Relaxed structures: Fm-3m Al(111) on P63/mmc Ho(0001)

21 cells of Al(111) on 13 of Ho(0001), with [41-5] along [7-5-20]; the film is strained by +0.5% and +0.5% in the plane and −0.3% along its normal. The learned potential PET-MAD placed the film on the substrate, for up to three pairs of terminations. DFT then relaxed up to 6 Å on each side of the interface, with the rest of the substrate held and the rest of the film rigid, and the same atoms of each slab alone.

The interface (Al126Ho65), relaxed in r2SCAN+rVV10:
191
Lattice="-3.5947 12.4524 0 -8.9868 -9.3393 0 0 0 40.32" pbc="T T F"
Ho -8.986 -5.202 7.404
Ho -5.392 -5.202 7.404
Ho -10.784 -2.088 7.404
Ho -7.189 -2.088 7.404
Ho -3.594 -2.088 7.404
Ho -8.986 1.025 7.404
Ho -5.392 1.025 7.404
Ho -1.797 1.025 7.404
Ho -10.784 4.138 7.404
Ho -7.189 4.138 7.404
Ho -3.594 4.138 7.404
Ho -5.392 7.251 7.404
Ho -3.594 10.364 7.404
Ho -8.986 -7.267 10.161
Ho -7.189 -4.154 10.161
Ho -8.986 -1.041 10.161
Ho -5.391 -1.041 10.161
Ho -1.797 -1.041 10.161
Ho -10.784 2.072 10.161
Ho -7.189 2.072 10.161
Ho -3.594 2.073 10.161
Ho -8.986 5.186 10.161
Ho -5.391 5.186 10.161
Ho -1.797 5.186 10.161
Ho -7.189 8.299 10.161
Ho -3.594 8.299 10.161
Ho -8.987 -5.189 13.034
Ho -5.392 -5.189 13.034
Ho -10.784 -2.075 13.034
Ho -7.189 -2.075 13.034
Ho -3.595 -2.075 13.034
Ho -8.987 1.038 13.034
Ho -5.392 1.038 13.034
Ho -1.797 1.038 13.034
Ho -10.784 4.151 13.034
Ho -7.189 4.151 13.034
Ho -3.595 4.151 13.034
Ho -5.392 7.264 13.034
Ho -3.595 10.377 13.034
Ho -8.981 -7.255 15.848
Ho -7.16 -4.147 15.839
Ho -8.933 -1.061 15.829
Ho -5.404 -1.065 15.791
Ho -1.789 -0.991 15.819
Ho -10.796 2.06 15.782
Ho -7.186 2.109 15.783
Ho -3.543 2.064 15.787
Ho -8.978 5.175 15.846
Ho -5.415 5.156 15.826
Ho -1.785 5.217 15.782
Ho -7.147 8.285 15.782
Ho -3.581 8.3 15.84
Ho -5.376 1.044 18.43
Ho -3.514 -2.082 18.526
Ho -9.012 0.993 18.526
Ho -3.598 4.207 18.523
Ho -5.326 -5.215 18.611
Ho -8.962 -5.128 18.613
Ho -10.682 -2.034 18.633
Ho -10.82 4.125 18.617
Ho -5.387 7.168 18.63
Ho -3.653 10.44 18.623
Ho -7.177 -2.072 18.798
Ho -1.779 1.04 18.801
Ho -7.172 4.156 18.803
Al -4.463 -0.345 21.042
Al -7.042 0.951 21.04
Al -4.634 2.531 21.042
Al -9.146 -3.406 21.143
Al -1.947 -1.412 21.12
Al -9.214 -0.695 21.121
Al -12.227 3.118 21.145
Al -4.965 5.234 21.124
Al -7.348 6.535 21.14
Al -8.753 -6.644 21.181
Al -6.747 -4.648 21.184
Al -4.347 -3.194 21.176
Al -9.568 2.266 21.178
Al -2.219 4.062 21.169
Al -9.611 5.075 21.179
Al -11.7 0.324 21.292
Al -2.849 6.88 21.295
Al -5.184 8.379 21.292
Al -6.739 -1.861 21.605
Al -2.179 1.313 21.608
Al -7.217 3.679 21.61
Al -7.18 -6.221 23.498
Al -9.763 -5.049 23.507
Al -4.878 -4.583 23.509
Al -10.005 -2.211 23.527
Al -10.257 0.609 23.537
Al -5.39 1.038 23.454
Al -10.511 3.416 23.513
Al -3.327 5.477 23.536
Al -5.898 6.668 23.527
Al -6.165 9.491 23.535
Al -3.856 11.119 23.525
Al -7.484 -3.45 23.61
Al -5.1 -1.773 23.606
Al -7.729 -0.538 23.609
Al -2.849 -0.2 23.61
Al -0.446 1.471 23.613
Al -7.965 2.198 23.606
Al -3.097 2.689 23.605
Al -5.575 3.858 23.608
Al -8.234 5.094 23.613
Al -3.588 8.302 23.577
Al -7.881 -7.721 25.875
Al -8.137 -4.904 25.875
Al -5.826 -3.273 25.875
Al -8.394 -2.087 25.875
Al -3.515 -1.643 25.875
Al -10.962 -0.901 25.875
Al -6.083 -0.457 25.875
Al -1.205 -0.012 25.875
Al -8.651 0.729 25.875
Al -3.772 1.174 25.875
Al -11.218 1.915 25.875
Al -6.34 2.36 25.875
Al -1.461 2.804 25.875
Al -8.908 3.546 25.875
Al -4.029 3.991 25.875
Al -6.597 5.176 25.875
Al -1.718 5.621 25.875
Al -9.164 6.362 25.875
Al -4.286 6.807 25.875
Al -6.853 7.993 25.875
Al -4.543 9.624 25.875
Al -8.822 -6.386 28.166
Al -6.511 -4.756 28.166
Al -9.079 -3.57 28.166
Al -4.2 -3.125 28.166
Al -6.768 -1.939 28.166
Al -1.889 -1.494 28.166
Al -9.335 -0.753 28.166
Al -4.457 -0.309 28.166
Al -7.025 0.877 28.166
Al -2.146 1.322 28.166
Al -9.592 2.063 28.166
Al -4.714 2.508 28.166
Al -12.16 3.249 28.166
Al -7.281 3.694 28.166
Al -2.403 4.139 28.166
Al -9.849 4.88 28.166
Al -4.971 5.325 28.166
Al -7.538 6.511 28.166
Al -2.66 6.955 28.166
Al -5.227 8.141 28.166
Al -2.916 9.772 28.166
Al -7.19 -6.242 30.452
Al -9.758 -5.056 30.452
Al -4.879 -4.612 30.452
Al -7.447 -3.426 30.452
Al -10.014 -2.24 30.452
Al -5.136 -1.795 30.452
Al -7.704 -0.609 30.452
Al -2.825 -0.164 30.452
Al -10.271 0.577 30.452
Al -5.393 1.022 30.452
Al -0.514 1.466 30.452
Al -7.96 2.208 30.452
Al -3.082 2.652 30.452
Al -10.528 3.393 30.452
Al -5.649 3.838 30.452
Al -8.217 5.024 30.452
Al -3.339 5.469 30.452
Al -5.906 6.655 30.452
Al -3.595 8.286 30.452
Al -6.163 9.471 30.452
Al -3.852 11.102 30.452
Al -7.872 -7.729 32.763
Al -8.129 -4.912 32.763
Al -5.818 -3.282 32.763
Al -8.386 -2.096 32.763
Al -3.507 -1.651 32.763
Al -10.953 -0.91 32.763
Al -6.075 -0.465 32.763
Al -1.196 -0.02 32.763
Al -8.643 0.721 32.763
Al -3.764 1.165 32.763
Al -11.21 1.907 32.763
Al -6.332 2.352 32.763
Al -1.453 2.796 32.763
Al -8.899 3.537 32.763
Al -4.021 3.982 32.763
Al -6.588 5.168 32.763
Al -1.71 5.613 32.763
Al -9.156 6.354 32.763
Al -4.277 6.799 32.763
Al -6.845 7.985 32.763
Al -4.534 9.615 32.763

The strained slab of Fm-3m Al(111) alone (Al126), relaxed in r2SCAN+rVV10:
126
Lattice="-3.5947 12.4524 0 -8.9868 -9.3393 0 0 0 25.6" pbc="T T F"
Al -8.806 -6.367 7.058
Al -6.495 -4.736 7.058
Al -9.063 -3.55 7.058
Al -4.184 -3.105 7.058
Al -6.752 -1.919 7.058
Al -1.873 -1.475 7.058
Al -9.319 -0.734 7.058
Al -4.441 -0.289 7.058
Al -7.008 0.897 7.058
Al -2.13 1.342 7.058
Al -9.576 2.083 7.058
Al -4.698 2.528 7.058
Al -12.144 3.269 7.058
Al -7.265 3.714 7.058
Al -2.387 4.159 7.058
Al -9.833 4.9 7.058
Al -4.954 5.344 7.058
Al -7.522 6.53 7.058
Al -2.643 6.975 7.058
Al -5.211 8.161 7.058
Al -2.9 9.792 7.058
Al -7.175 -6.221 9.369
Al -9.743 -5.035 9.369
Al -4.864 -4.59 9.369
Al -7.432 -3.404 9.369
Al -10 -2.218 9.369
Al -5.121 -1.773 9.369
Al -7.689 -0.587 9.369
Al -2.81 -0.143 9.369
Al -10.256 0.599 9.369
Al -5.378 1.043 9.369
Al -0.499 1.488 9.369
Al -7.946 2.229 9.369
Al -3.067 2.674 9.369
Al -10.513 3.415 9.369
Al -5.635 3.86 9.369
Al -8.202 5.046 9.369
Al -3.324 5.491 9.369
Al -5.891 6.676 9.369
Al -3.581 8.307 9.369
Al -6.148 9.493 9.369
Al -3.837 11.124 9.369
Al -7.861 -7.702 11.655
Al -8.118 -4.885 11.655
Al -5.807 -3.255 11.655
Al -8.375 -2.069 11.655
Al -3.496 -1.624 11.655
Al -10.942 -0.883 11.655
Al -6.064 -0.438 11.655
Al -1.185 0.007 11.655
Al -8.631 0.748 11.655
Al -3.753 1.193 11.655
Al -11.199 1.934 11.655
Al -6.321 2.379 11.655
Al -1.442 2.823 11.655
Al -8.888 3.565 11.655
Al -4.01 4.009 11.655
Al -6.577 5.195 11.655
Al -1.699 5.64 11.655
Al -9.145 6.381 11.655
Al -4.266 6.826 11.655
Al -6.834 8.012 11.655
Al -4.523 9.642 11.655
Al -8.803 -6.368 13.945
Al -6.492 -4.737 13.945
Al -9.059 -3.551 13.945
Al -4.181 -3.106 13.945
Al -6.748 -1.92 13.945
Al -1.87 -1.476 13.945
Al -9.316 -0.735 13.945
Al -4.438 -0.29 13.945
Al -7.005 0.896 13.945
Al -2.127 1.341 13.945
Al -9.573 2.082 13.945
Al -4.694 2.527 13.945
Al -12.14 3.268 13.945
Al -7.262 3.713 13.945
Al -2.383 4.157 13.945
Al -9.83 4.899 13.945
Al -4.951 5.343 13.945
Al -7.519 6.529 13.945
Al -2.64 6.974 13.945
Al -5.208 8.16 13.945
Al -2.897 9.791 13.945
Al -7.171 -6.223 16.231
Al -9.738 -5.037 16.231
Al -4.86 -4.593 16.231
Al -7.428 -3.407 16.231
Al -9.995 -2.221 16.231
Al -5.117 -1.776 16.231
Al -7.684 -0.59 16.231
Al -2.806 -0.146 16.231
Al -10.252 0.596 16.231
Al -5.373 1.04 16.231
Al -0.495 1.485 16.231
Al -7.941 2.226 16.231
Al -3.062 2.671 16.231
Al -10.509 3.412 16.231
Al -5.63 3.857 16.231
Al -8.198 5.043 16.231
Al -3.319 5.488 16.231
Al -5.887 6.674 16.231
Al -3.576 8.304 16.231
Al -6.144 9.49 16.231
Al -3.833 11.121 16.231
Al -7.853 -7.71 18.542
Al -8.11 -4.894 18.542
Al -5.799 -3.263 18.542
Al -8.366 -2.077 18.542
Al -3.488 -1.632 18.542
Al -10.934 -0.891 18.542
Al -6.056 -0.446 18.542
Al -1.177 -0.002 18.542
Al -8.623 0.74 18.542
Al -3.745 1.184 18.542
Al -11.191 1.925 18.542
Al -6.312 2.37 18.542
Al -1.434 2.815 18.542
Al -8.88 3.556 18.542
Al -4.001 4.001 18.542
Al -6.569 5.187 18.542
Al -1.69 5.632 18.542
Al -9.137 6.373 18.542
Al -4.258 6.817 18.542
Al -6.826 8.003 18.542
Al -4.515 9.634 18.542
